Relaxed crystal structures

Nb6Mn6Ge (R-3m), relaxed in PBE:
{"group": "R-3m", "cell": {"a": 4.922, "c": 27.04}, "sites": [["Ge", "3a", 0, 0, 0], ["Mn", "18h", 0.8369, 0.1631, 0.2577], ["Nb", "6c", 0, 0, 0.1668], ["Nb", "6c", 0, 0, 0.35], ["Nb", "6c", 0, 0, 0.4513]]}
